Relaxed structures from a DFT study of these cases:
- an O vacancy with added N near the interface of amorphous Al2O3 on amorphous InGa3Zn2O8
- an O vacancy near the interface of amorphous Al2O3 on amorphous InGa3Zn2O8

They can include metastable forms and reference structures, such as a clean host or a free molecule. Learned potentials proposed many of the starting structures, and made any amorphous part.

A periodic cell (Al52Ga30In10NO157Zn20, charge +2, net moment 1 μB), relaxed in r2SCAN:
270
Lattice="11 0 0 0 11 0 0 0 25.3497" pbc="T T T"
Ga 8.296 3.915 0.234
O 7.831 9.376 0.191
O 0.264 9.913 0.272
In 2.483 3.908 0.435
Zn 7.492 0.312 0.64
O 5.539 7.192 0.596
Zn 3.564 0.676 0.697
Ga 5.508 5.248 0.942
Ga 9.563 9.108 0.893
O 8.944 5.486 1.05
Ga 3.453 7.364 0.97
O 3.656 5.479 1.134
O 5.788 3.213 1.179
In 10.988 6.21 1.226
O 1.523 7.742 1.163
O 8.964 2.832 1.579
O 2.978 2.294 1.674
Zn 10.908 2.873 1.691
O 3.294 10.062 1.696
O 0.348 0.997 1.764
Zn 1.433 9.703 1.892
O 8.977 10.561 2.1
O 6.265 0.361 2.172
O 0.779 4.469 2.284
O 9.86 7.811 2.283
Ga 6.027 2.107 2.589
Zn 8.282 6.421 2.656
O 6.009 5.541 2.761
O 3.959 7.801 2.773
O 7.248 8.005 3.028
Ga 10.276 0.369 3.155
Zn 8.698 3.677 3.244
Ga 5.636 7.298 3.4
Ga 3.872 9.839 3.418
In 7.304 10.014 3.432
Ga 2.825 2.009 3.458
O 0.394 9.848 3.602
O 4.647 2.571 3.837
O 0.928 6.732 3.811
O 7.267 2.479 3.919
Zn 4.766 4.611 3.869
Ga 10.697 8.091 3.92
Ga 1.244 4.828 4.035
O 2.905 0.329 4.104
O 10.012 1.893 4.246
O 8.758 5.281 4.194
Zn 2.769 7.132 4.27
O 5.445 9.694 4.364
O 1.732 2.944 4.566
O 3.087 5.219 4.602
O 8.701 10.701 4.879
O 2.979 8.882 5.02
Zn 1.651 10.338 5.132
Ga 8.33 1.543 5.16
O 5.251 7.169 5.236
Ga 5.539 2.489 5.506
O 5.941 4.306 5.571
O 10.056 8.048 5.604
Zn 10.759 2.92 5.823
O 0.509 4.744 5.782
Ga 4.634 8.812 5.953
O 6.684 1.156 6.066
In 7.868 5.043 6.075
O 8.757 2.939 6.428
In 2.46 3.901 6.457
Zn 4.857 5.797 6.507
Zn 10.814 6.411 6.564
O 4.1 2.477 6.685
In 9.203 9.622 6.671
O 0.729 10.338 6.767
O 4.569 10.428 6.952
O 7.18 9.211 7.238
Ga 6.335 10.83 7.337
O 1.028 2.523 7.438
O 9.184 5.85 7.381
O 1.349 7.134 7.52
O 3.536 5.13 7.706
O 6.391 5.861 7.76
O 4.279 8.032 7.786
Zn 1.575 0.666 7.852
Ga 0.974 8.834 7.897
O 9.028 0.362 7.988
Ga 4.506 1.981 8.389
In 8.124 2.272 8.369
O 10.194 8.945 8.467
O 6.2 1.226 8.637
Ga 3.93 9.793 8.642
Zn 2.912 6.703 8.688
In 6.23 7.832 8.742
O 3.258 0.766 8.889
Zn 8.849 5.288 9.147
O 2.151 9.528 9.117
Ga 0.463 2.809 9.201
Ga 5.699 4.825 9.178
O 9.757 3.365 9.365
O 7.328 3.959 9.5
O 4.585 3.349 9.62
O 5.543 9.731 9.6
Ga 9.73 0.034 9.701
O 0.403 0.964 9.752
O 7.858 7.332 9.901
Ga 9.55 8.024 9.905
O 1.63 4.033 9.968
O 4.994 6.32 10.02
O 8.299 1.117 10.446
O 10.121 6.332 10.352
Zn 2.289 0.147 10.545
Zn 6.335 0.303 10.507
O 2.244 6.981 10.631
Ga 3.203 3.435 10.829
O 9.734 9.597 10.92
In 0.81 5.558 11.155
In 8.791 2.948 11.315
O 2.537 1.881 11.505
Zn 7.96 6.561 11.733
O 3.133 9.879 11.682
Ga 4.546 6.413 11.808
Ga 2.291 8.309 11.957
O 5.453 0.861 12.115
O 10.715 3.222 12.085
O 3.72 4.694 12.066
O 8.261 4.708 12.213
Ga 0.914 1.795 12.359
O 6.181 6.971 12.468
Ga 10.055 9.366 12.791
N 0.422 10.975 12.778
O 0.625 8.188 12.896
O 3.578 7.444 13.006
O 8.574 8.084 12.957
Zn 4.429 10.284 13.042
O 0.552 5.493 13.214
Ga 6.349 1.72 13.426
O 8.23 1.765 13.488
O 6.174 3.558 13.648
Ga 6.837 8.235 13.658
O 1.371 10.791 13.684
Zn 4.298 4.127 13.774
Al 7.814 4.279 13.84
Al 0.021 3.941 13.865
O 6.265 9.992 13.923
O 1.178 2.595 13.96
Al 0.655 6.956 14.19
O 9.61 10.082 14.512
O 9.404 3.967 14.638
O 3.431 9.402 14.729
O 7.458 5.705 14.831
Ga 9.209 0.879 14.853
Al 3.748 7.602 14.896
O 4.209 5.725 15.026
O 5.471 1.375 15.12
O 2.066 6.795 15.185
O 5.792 7.639 15.186
O 10.304 7.215 15.274
Al 2.067 10.34 15.321
O 3.283 3.413 15.395
Al 6.234 10.816 15.496
Al 1.457 2.476 15.714
O 0.798 4.251 15.7
Al 2.512 5.107 15.745
Al 5.839 5.836 15.701
Al 8.774 6.468 15.795
O 10.431 1.861 15.927
Al 9.956 8.94 15.875
O 2.29 0.957 15.963
O 7.861 0.296 16.053
O 8.299 8.195 16.148
O 0.649 9.536 16.081
Al 4.746 2.693 16.162
Al 9.717 3.5 16.416
O 5.794 4.126 16.472
O 5.634 9.728 16.696
Al 6.641 8.215 16.795
O 8.048 2.813 17.016
O 8.956 5.132 16.963
O 3.929 7.65 17.008
O 6.678 6.363 17.251
Al 7.283 4.375 17.413
O 2.807 10.162 17.422
O 2.556 5.219 17.509
Al 7.911 1.167 17.607
Al 4.23 9.257 17.625
O 4.324 1.927 17.656
O 1.556 2.555 17.69
Al 2.675 1.016 17.843
Al 1.082 9.564 17.813
Al 2.792 6.855 18.104
O 10.356 3.457 18.179
O 10.234 9.088 18.212
Al 1.212 4.294 18.328
O 1.426 7.924 18.308
O 6.51 0.543 18.432
O 0.932 0.203 18.542
O 9.397 0.808 18.483
Al 10.955 1.781 18.491
O 6.888 8.498 18.544
O 0.162 5.717 18.566
Al 9.511 5.029 18.957
Al 7.284 6.782 18.994
Al 10.764 7.414 19.009
O 7.535 4.72 19.126
O 9.024 6.817 19.108
Al 5.126 1.496 19.235
O 4.612 9.3 19.397
Al 9.52 10.267 19.381
O 3.365 0.862 19.61
Al 6.426 9.955 19.588
O 3.513 6.718 19.704
O 1.93 4.225 20.037
O 5.996 6.375 20.137
O 0.524 1.906 20.201
O 6.014 2.785 20.179
O 8.047 10.225 20.281
Al 1.054 0.168 20.456
Al 6.175 4.598 20.546
Al 4.899 7.745 20.548
O 5.58 0.336 20.641
O 2.127 9.726 20.558
O 9.86 4.683 20.672
O 0.187 7.459 20.729
Al 3.808 10.448 20.711
Al 2.994 5.451 20.805
O 10.522 10.329 20.785
Al 1.362 3.01 21.226
O 6.272 8.779 21.216
O 4.411 4.535 21.353
Al 1.739 8.16 21.522
Al 6.627 1.649 21.56
Al 0.113 5.788 21.576
O 3.665 8.261 21.788
O 8.309 2.341 21.935
O 1.887 6.264 21.906
Al 7.647 9.63 21.911
O 7.234 4.849 22.023
Al 8.898 4.187 22.087
O 2.739 2.436 22.231
O 1.052 0.444 22.254
O 0.513 3.994 22.386
O 3.9 10.908 22.519
Al 10.67 10.222 22.597
Al 4.179 3.362 22.66
O 9.13 9.07 22.718
O 7.031 0.122 22.759
O 9.829 5.955 22.825
O 5.656 2.419 22.855
O 0.868 8.861 23.022
Al 2.506 0.84 23.062
O 5.055 6.424 23.225
Al 6.609 5.775 23.402
Al 4.242 7.92 23.417
Al 9.306 7.465 23.532
Al 5.387 10.83 23.52
Al 8.733 1.729 23.557
O 10.03 0.548 23.902
O 9.309 3.581 23.893
O 7.607 7.143 23.953
O 5.475 9.125 23.999
Al 0.079 3.988 24.061
O 4.069 3.489 24.419
O 2.942 8.033 24.586
O 2.126 0.567 24.716
Al 5.715 2.583 24.76
O 6.667 4.622 24.796
Al 1.117 8.416 24.767
O 5.152 0.845 24.935
O 7.541 1.95 24.86
O 0.948 5.197 24.971
O 10.325 7.723 24.961
Al 6.625 8.214 25.011
O 0.557 2.625 25.085
Al 0.431 0.77 25.258

A periodic cell (Al52Ga30In10NO157Zn20, charge +3), relaxed in r2SCAN:
270
Lattice="11 0 0 0 11 0 0 0 25.3497" pbc="T T T"
Ga 8.272 3.905 0.217
O 7.794 9.374 0.192
O 0.24 9.909 0.267
In 2.458 3.9 0.421
Zn 7.401 0.299 0.637
O 5.524 7.163 0.588
Zn 3.549 0.7 0.705
Ga 9.529 9.119 0.885
Ga 5.486 5.226 0.952
O 8.894 5.486 1.045
Ga 3.434 7.336 0.961
O 3.631 5.461 1.137
O 5.753 3.21 1.184
In 10.943 6.211 1.213
O 1.501 7.734 1.163
O 8.957 2.84 1.566
O 0.329 1.008 1.741
O 2.938 2.305 1.695
Zn 10.896 2.883 1.667
O 3.255 10.146 1.786
Zn 1.421 9.68 1.867
O 8.937 10.559 2.107
O 6.223 0.37 2.211
O 0.723 4.486 2.296
O 9.814 7.812 2.273
Ga 6 2.126 2.608
Zn 8.229 6.436 2.636
O 3.941 7.813 2.748
O 5.977 5.534 2.777
O 7.207 8.018 3.039
Ga 10.246 0.394 3.111
Zn 8.679 3.728 3.203
Ga 5.599 7.297 3.396
Ga 2.775 2.014 3.473
Ga 3.855 9.906 3.484
In 7.276 10.022 3.455
O 0.344 9.851 3.558
O 0.879 6.748 3.827
O 7.261 2.535 3.893
O 4.604 2.586 3.856
Zn 4.738 4.628 3.907
Ga 10.639 8.096 3.905
Ga 1.187 4.847 4.04
O 2.892 0.382 4.247
O 9.999 1.882 4.233
O 8.72 5.313 4.19
Zn 2.739 7.137 4.208
O 5.424 9.712 4.425
O 1.692 2.966 4.588
O 3.04 5.232 4.601
O 8.643 10.723 4.923
O 2.959 8.869 4.997
Ga 8.297 1.579 5.12
Zn 1.541 10.233 5.055
O 5.224 7.153 5.237
Ga 5.43 2.481 5.537
O 5.881 4.273 5.646
O 10.113 8.159 5.631
Zn 10.795 2.882 5.797
O 0.466 4.774 5.803
O 6.622 1.176 6.014
Ga 4.585 8.783 5.967
In 7.862 5.032 6.072
O 8.752 2.944 6.406
In 2.411 4.016 6.469
Zn 4.872 5.825 6.568
Zn 10.848 6.497 6.578
In 9.177 9.662 6.711
O 3.975 2.367 6.751
O 1.064 10.499 6.843
O 4.492 10.432 6.973
Zn 2.352 0.893 7.182
O 9.187 5.923 7.336
O 7.168 9.264 7.268
Ga 6.276 10.853 7.258
O 1.119 2.48 7.385
O 1.367 7.263 7.519
O 3.516 5.164 7.726
O 6.441 5.862 7.771
O 4.329 8.03 7.797
Ga 1.08 8.994 7.929
O 9.182 0.398 8.012
In 8.205 2.245 8.345
Ga 4.605 2.02 8.48
O 10.277 9.048 8.484
O 6.272 1.214 8.608
Zn 2.879 6.743 8.691
Ga 3.98 9.774 8.711
In 6.282 7.844 8.765
O 3.352 0.781 8.922
Ga 0.567 2.679 9.141
Zn 9.04 5.228 9.07
Ga 5.843 4.855 9.238
O 9.869 3.321 9.287
O 2.253 9.443 9.273
O 7.457 3.956 9.508
O 4.697 3.401 9.657
O 5.568 9.709 9.674
Ga 9.805 0.034 9.751
O 1.692 3.964 9.927
O 7.933 7.41 9.914
Ga 9.65 8.021 9.871
O 5.088 6.334 10.036
O 0.399 1.036 10.108
O 10.23 6.32 10.258
Zn 2.295 0.162 10.473
Zn 6.423 0.282 10.51
O 8.34 1.113 10.452
O 2.305 6.914 10.669
Ga 3.262 3.436 10.824
O 9.828 9.572 10.956
In 0.843 5.463 11.148
In 8.823 2.995 11.245
O 2.63 1.887 11.542
Zn 7.92 6.567 11.686
Ga 4.523 6.419 11.793
O 2.991 9.964 11.812
Ga 2.288 8.303 11.935
O 10.745 3.324 12.029
O 5.497 0.855 12.093
O 3.728 4.702 12.067
Ga 0.921 1.867 12.208
O 8.284 4.734 12.191
O 6.166 6.946 12.475
Ga 9.994 9.256 12.808
O 0.624 8.201 12.913
N 0.487 10.989 12.886
O 3.589 7.474 12.997
O 8.544 8.041 12.976
Zn 4.449 10.309 13.006
O 0.573 5.497 13.211
Ga 6.383 1.714 13.414
O 8.259 1.725 13.473
O 6.205 3.551 13.622
Ga 6.802 8.209 13.662
O 1.342 10.818 13.729
Zn 4.331 4.117 13.761
Al 7.825 4.306 13.815
O 1.087 2.518 13.923
Al 0.024 3.945 13.86
O 6.254 9.974 13.914
Al 0.667 6.951 14.192
O 9.639 10.089 14.484
O 9.4 3.953 14.625
O 3.439 9.387 14.734
O 7.458 5.714 14.822
Ga 9.188 0.882 14.869
Al 3.755 7.588 14.886
O 4.212 5.712 15.011
O 5.481 1.368 15.104
O 2.075 6.793 15.186
O 5.78 7.632 15.193
O 10.304 7.216 15.268
O 3.28 3.391 15.358
Al 2.187 10.271 15.537
Al 6.224 10.801 15.488
O 0.816 4.238 15.648
Al 1.446 2.464 15.676
Al 2.519 5.094 15.728
Al 5.838 5.828 15.699
Al 8.771 6.468 15.798
O 10.418 1.845 15.945
Al 9.959 8.939 15.864
O 2.29 0.955 15.952
O 7.856 0.263 16.056
Al 4.741 2.68 16.148
O 8.301 8.202 16.144
O 0.645 9.541 16.102
Al 9.687 3.479 16.412
O 5.786 4.117 16.459
O 5.621 9.719 16.693
Al 6.642 8.211 16.797
O 8.028 2.791 17.01
O 8.944 5.115 16.95
O 3.927 7.632 17.017
O 6.681 6.358 17.244
Al 7.271 4.359 17.41
O 2.8 10.134 17.381
O 2.545 5.203 17.495
Al 7.898 1.146 17.61
O 4.316 1.92 17.646
Al 4.236 9.231 17.642
O 1.544 2.553 17.674
Al 2.662 1.038 17.856
Al 1.04 9.544 17.856
Al 2.784 6.835 18.104
O 10.34 3.446 18.169
O 10.226 9.078 18.237
Al 1.206 4.283 18.328
O 1.417 7.905 18.311
O 6.496 0.525 18.433
O 0.941 0.201 18.533
O 9.387 0.789 18.482
Al 10.94 1.77 18.478
O 6.875 8.49 18.547
O 0.15 5.702 18.561
Al 9.499 5.012 18.956
Al 7.271 6.769 18.993
Al 10.749 7.392 19.014
O 7.522 4.705 19.12
O 9.011 6.801 19.096
Al 5.118 1.482 19.232
O 4.594 9.288 19.403
Al 9.494 10.257 19.396
O 3.361 0.843 19.595
Al 6.41 9.941 19.6
O 3.5 6.704 19.708
O 1.92 4.215 20.032
O 5.982 6.361 20.132
O 0.512 1.898 20.19
O 5.999 2.771 20.177
O 8.026 10.219 20.295
Al 1.034 0.165 20.462
Al 6.157 4.584 20.543
O 2.104 9.719 20.544
O 5.563 0.322 20.644
Al 4.885 7.725 20.56
O 9.843 4.672 20.673
O 0.168 7.446 20.731
Al 3.792 10.432 20.719
Al 2.98 5.439 20.81
O 10.505 10.324 20.788
Al 1.346 3.002 21.221
O 6.255 8.765 21.219
O 4.396 4.52 21.353
Al 1.719 8.151 21.52
Al 6.609 1.635 21.56
Al 0.098 5.776 21.58
O 3.644 8.272 21.784
O 8.288 2.327 21.934
O 1.874 6.259 21.907
Al 7.626 9.618 21.923
O 7.214 4.838 22.02
Al 8.874 4.17 22.082
O 2.721 2.421 22.221
O 1.036 0.436 22.258
O 0.506 3.992 22.381
O 3.883 10.903 22.524
Al 10.65 10.213 22.601
Al 4.16 3.344 22.654
O 9.112 9.059 22.722
O 7.015 0.112 22.768
O 9.818 5.941 22.832
O 5.634 2.398 22.856
O 0.851 8.852 23.02
Al 2.489 0.834 23.064
O 5.035 6.429 23.2
Al 6.582 5.765 23.397
Al 4.219 7.921 23.413
Al 9.285 7.451 23.53
Al 5.369 10.826 23.526
Al 8.708 1.714 23.558
O 10.013 0.541 23.899
O 9.291 3.569 23.886
O 7.585 7.13 23.949
O 5.452 9.119 24.005
Al 0.058 3.991 24.05
O 4.043 3.469 24.414
O 2.924 8.03 24.592
O 2.117 0.558 24.721
Al 5.7 2.586 24.758
O 6.633 4.6 24.785
Al 1.092 8.406 24.762
O 7.52 1.948 24.864
O 5.151 0.834 24.954
O 0.92 5.197 24.973
O 10.299 7.72 24.962
Al 6.602 8.197 25.008
O 0.554 2.627 25.066
Al 0.416 0.768 25.245

A periodic cell (Al52Ga30In10NO157Zn20, charge +3, net moment 2 μB), relaxed in r2SCAN:
270
Lattice="11 0 0 0 11 0 0 0 25.3497" pbc="T T T"
Ga 8.278 3.907 0.223
O 7.798 9.371 0.197
O 0.245 9.91 0.272
In 2.465 3.9 0.421
Zn 7.406 0.297 0.637
O 5.531 7.164 0.597
Zn 3.557 0.7 0.708
Ga 9.533 9.119 0.889
Ga 5.49 5.226 0.952
Ga 3.44 7.336 0.962
O 3.637 5.461 1.139
O 8.9 5.488 1.051
O 5.758 3.207 1.185
In 10.948 6.213 1.219
O 1.507 7.735 1.167
O 8.96 2.841 1.572
O 0.334 1.01 1.746
O 2.943 2.305 1.697
Zn 10.899 2.885 1.67
O 3.258 10.146 1.788
Zn 1.424 9.679 1.872
O 8.94 10.559 2.111
O 6.224 0.364 2.211
O 0.725 4.487 2.301
O 9.818 7.813 2.281
Ga 6.002 2.12 2.608
Zn 8.236 6.434 2.643
O 5.98 5.53 2.779
O 3.945 7.814 2.75
Ga 10.249 0.395 3.112
O 7.212 8.014 3.051
Zn 8.678 3.724 3.211
Ga 5.603 7.292 3.396
Ga 2.775 2.01 3.473
Ga 3.858 9.904 3.485
In 7.278 10.02 3.458
O 0.345 9.851 3.561
O 0.881 6.748 3.837
O 7.26 2.526 3.896
O 4.605 2.577 3.855
Zn 4.739 4.618 3.901
Ga 10.642 8.097 3.915
Ga 1.189 4.846 4.044
O 2.892 0.378 4.248
O 9.999 1.882 4.236
O 8.721 5.309 4.198
Zn 2.743 7.133 4.205
O 5.425 9.715 4.431
O 1.693 2.961 4.59
O 3.044 5.228 4.6
O 8.646 10.721 4.927
O 2.957 8.866 4.998
Ga 8.297 1.575 5.125
Zn 1.542 10.232 5.058
O 5.221 7.154 5.236
Ga 5.432 2.471 5.537
O 5.881 4.264 5.644
O 10.125 8.163 5.646
Zn 10.791 2.881 5.8
O 0.47 4.769 5.807
O 6.625 1.17 6.024
Ga 4.582 8.783 5.968
In 7.861 5.029 6.08
O 8.753 2.94 6.41
In 2.414 4.002 6.466
Zn 4.869 5.813 6.553
Zn 10.849 6.488 6.582
O 3.973 2.356 6.749
In 9.188 9.672 6.718
O 1.049 10.491 6.844
O 4.493 10.428 6.98
Zn 2.34 0.882 7.193
O 9.192 5.915 7.345
O 7.181 9.26 7.272
Ga 6.277 10.842 7.267
O 1.114 2.472 7.39
O 1.356 7.256 7.544
O 3.516 5.157 7.719
O 6.441 5.861 7.753
O 4.324 8.031 7.797
Ga 1.072 8.99 7.935
O 9.196 0.402 8.024
In 8.201 2.238 8.349
Ga 4.604 2.002 8.474
O 10.273 9.066 8.514
O 6.272 1.204 8.615
Zn 2.9 6.747 8.674
Ga 3.975 9.772 8.724
In 6.283 7.836 8.753
O 3.345 0.772 8.926
Ga 0.558 2.672 9.143
Zn 9.057 5.211 9.078
Ga 5.843 4.849 9.22
O 9.861 3.31 9.302
O 2.243 9.44 9.275
O 7.454 3.952 9.496
O 4.702 3.393 9.64
O 5.58 9.701 9.661
Ga 9.806 0.025 9.77
O 1.688 3.954 9.931
O 7.932 7.373 9.906
Ga 9.644 7.998 9.869
O 5.081 6.322 10.014
O 0.393 1.045 10.138
O 10.277 6.319 10.231
Zn 2.282 0.146 10.492
Zn 6.414 0.272 10.519
O 8.334 1.093 10.46
O 2.388 6.918 10.698
Ga 3.275 3.429 10.803
O 9.799 9.548 10.982
In 0.885 5.479 11.142
In 8.813 2.968 11.264
O 2.658 1.88 11.526
Ga 4.401 6.441 11.743
Zn 7.792 6.514 11.656
O 3.078 9.938 11.763
O 10.732 3.325 12.04
Ga 2.273 8.342 11.962
O 5.493 0.859 12.096
O 3.682 4.699 12.058
Ga 0.964 1.935 12.196
O 8.249 4.716 12.179
O 6.059 6.952 12.444
Ga 9.875 9.122 12.791
N 0.589 0.084 12.851
O 0.584 8.206 12.893
O 3.514 7.453 13.041
O 8.457 7.945 12.973
Zn 4.445 10.31 13.032
O 0.596 5.502 13.2
Ga 6.361 1.734 13.412
O 8.243 1.771 13.454
O 6.175 3.565 13.631
Ga 6.72 8.177 13.648
Zn 4.307 4.149 13.758
Al 7.811 4.298 13.814
O 1.347 10.769 13.762
O 1.147 2.573 13.904
Al 0.028 3.961 13.858
O 6.25 9.963 13.91
Al 0.676 6.953 14.181
O 9.634 10.068 14.389
O 9.402 3.982 14.61
Ga 9.214 0.882 14.801
O 7.437 5.713 14.813
O 3.425 9.391 14.76
Al 3.728 7.593 14.918
O 4.192 5.719 15.031
O 5.492 1.367 15.109
O 2.047 6.798 15.222
O 10.284 7.225 15.214
O 5.763 7.628 15.203
O 3.277 3.402 15.37
Al 2.154 10.303 15.521
Al 6.243 10.8 15.481
Al 1.449 2.472 15.671
O 0.798 4.241 15.659
Al 2.51 5.097 15.744
Al 5.825 5.825 15.709
Al 8.76 6.468 15.776
Al 9.944 8.945 15.799
O 10.431 1.855 15.88
O 7.894 0.257 16.018
O 2.307 0.977 15.959
Al 4.74 2.684 16.147
O 8.304 8.21 16.134
O 0.605 9.566 16.104
Al 9.706 3.49 16.393
O 5.788 4.118 16.465
O 5.628 9.725 16.689
Al 6.645 8.215 16.797
O 8.949 5.124 16.936
O 8.044 2.792 16.981
O 3.919 7.64 17.016
O 6.685 6.365 17.24
Al 7.285 4.355 17.4
O 2.78 10.141 17.377
O 2.544 5.205 17.508
Al 7.92 1.145 17.579
O 4.321 1.925 17.646
Al 4.226 9.246 17.625
O 1.54 2.558 17.682
Al 2.664 1.044 17.858
Al 1.021 9.551 17.859
Al 2.779 6.843 18.107
O 10.337 3.446 18.163
Al 1.207 4.288 18.339
O 1.413 7.911 18.307
O 10.234 9.082 18.289
O 6.515 0.535 18.412
O 0.942 0.209 18.546
O 9.398 0.796 18.474
Al 10.947 1.78 18.5
O 6.886 8.495 18.543
O 0.151 5.704 18.571
Al 9.501 5.013 18.96
Al 7.275 6.772 18.989
Al 10.748 7.4 19.026
O 7.529 4.701 19.112
O 9.012 6.798 19.105
Al 5.132 1.487 19.223
O 4.597 9.295 19.389
Al 9.5 10.272 19.409
O 3.368 0.85 19.594
Al 6.417 9.947 19.589
O 3.501 6.71 19.707
O 1.925 4.219 20.041
O 5.985 6.362 20.125
O 0.515 1.906 20.207
O 6.007 2.774 20.177
O 8.027 10.232 20.296
Al 1.039 0.169 20.473
Al 6.164 4.585 20.54
Al 4.888 7.732 20.548
O 5.573 0.325 20.63
O 2.11 9.724 20.553
O 9.849 4.669 20.676
O 0.174 7.447 20.741
Al 3.799 10.44 20.711
Al 2.987 5.446 20.813
O 10.503 10.345 20.807
Al 1.356 3.008 21.232
O 6.259 8.768 21.211
O 4.404 4.525 21.353
Al 1.725 8.154 21.525
Al 6.615 1.636 21.559
Al 0.105 5.777 21.585
O 3.653 8.268 21.784
O 8.294 2.329 21.939
O 1.882 6.261 21.913
Al 7.629 9.62 21.92
O 7.219 4.841 22.019
Al 8.879 4.171 22.084
O 2.732 2.425 22.227
O 1.046 0.439 22.269
O 0.514 3.997 22.389
O 3.894 10.906 22.52
Al 10.655 10.219 22.611
Al 4.17 3.35 22.656
O 9.114 9.062 22.725
O 7.014 0.111 22.765
O 9.823 5.942 22.836
O 5.643 2.402 22.857
O 0.855 8.855 23.026
Al 2.501 0.836 23.069
O 5.038 6.422 23.216
Al 6.588 5.764 23.398
Al 4.224 7.917 23.413
Al 9.29 7.454 23.532
Al 5.374 10.822 23.527
Al 8.716 1.718 23.563
O 10.019 0.543 23.907
O 9.296 3.571 23.891
O 7.591 7.128 23.951
O 5.457 9.116 24.005
Al 0.062 3.996 24.056
O 4.052 3.471 24.417
O 2.93 8.031 24.594
O 2.126 0.56 24.726
Al 5.707 2.584 24.759
O 6.641 4.599 24.788
Al 1.097 8.407 24.766
O 7.526 1.946 24.867
O 5.156 0.833 24.954
O 0.926 5.199 24.98
O 10.302 7.721 24.966
Al 6.607 8.195 25.01
O 0.56 2.63 25.071
Al 0.424 0.771 25.249
